Relaxed crystal structures

S (P3221), relaxed in optB86b-vdW:
{"group": "P3_221", "cell": {"a": 7.464, "c": 4.395}, "sites": [["S", "3a", 0.1157, 0, "2/3"], ["S", "6c", 0.2302, 0.6866, 0.095]]}

Bi2Ge2S5 (P-3m1), relaxed in optB86b-vdW:
{"group": "P-3m1", "cell": {"a": 3.94, "c": 15.616}, "sites": [["Bi", "2c", 0, 0, 0.3175], ["Ge", "2d", "1/3", "2/3", 0.098], ["S", "1a", 0, 0, 0], ["S", "2d", "1/3", "2/3", 0.4133], ["S", "2d", "1/3", "2/3", 0.8058]]}

Cu2HgSnSeS3 (Cm), relaxed in optB86b-vdW:
{"group": "Cm", "cell": {"a": 8.015, "b": 8.018, "c": 6.832, "beta": 125.6}, "sites": [["Cu", "4b", 0, 0.2351, 0], ["Hg", "2a", 0.4916, 0, 0.4807], ["Sn", "2a", 0.9855, 0, 0.4835], ["Se", "2a", 0.3806, 0, 0.7795], ["S", "2a", 0.8883, 0, 0.7669], ["S", "4b", 0.3498, 0.2596, 0.2026]]}

Pb6S5 (C2/m), relaxed in optB86b-vdW:
{"group": "C2/m", "cell": {"a": 7.161, "b": 12.39, "c": 7.214, "beta": 109.23}, "sites": [["Pb", "4i", 0.2597, 0, 0.7478], ["Pb", "8j", 0.2387, 0.3406, 0.74], ["S", "2a", 0, 0, 0], ["S", "4g", 0, 0.3263, 0], ["S", "4h", 0, 0.1663, 0.5]]}

AgCu2SbS4 (I-42m), relaxed in optB86b-vdW:
{"group": "I-42m", "cell": {"a": 5.568, "c": 10.802}, "sites": [["Ag", "2a", 0, 0, 0], ["Cu", "4d", 0, 0.5, 0.25], ["Sb", "2b", 0, 0, 0.5], ["S", "8i", 0.244, 0.244, 0.3596]]}

AgCu2SbS4 (Pmn21), relaxed in optB86b-vdW:
{"group": "Pmn2_1", "cell": {"a": 7.817, "b": 6.67, "c": 6.424}, "sites": [["Sb", "2a", 0, 0.8291, 0], ["Ag", "2a", 0, 0.1533, 0.5102], ["Cu", "4b", 0.2504, 0.3367, 0.0035], ["S", "2a", 0, 0.7955, 0.3802], ["S", "2a", 0, 0.1837, 0.8998], ["S", "4b", 0.2533, 0.3485, 0.36]]}

K5AgO2S (P4/mmm), relaxed in optB86b-vdW:
{"group": "P4/mmm", "cell": {"a": 5.185, "c": 9.143}, "sites": [["K", "1a", 0, 0, 0], ["K", "4i", 0, 0.5, 0.2393], ["Ag", "1b", 0, 0, 0.5], ["O", "2g", 0, 0, 0.2799], ["S", "1c", 0.5, 0.5, 0]]}
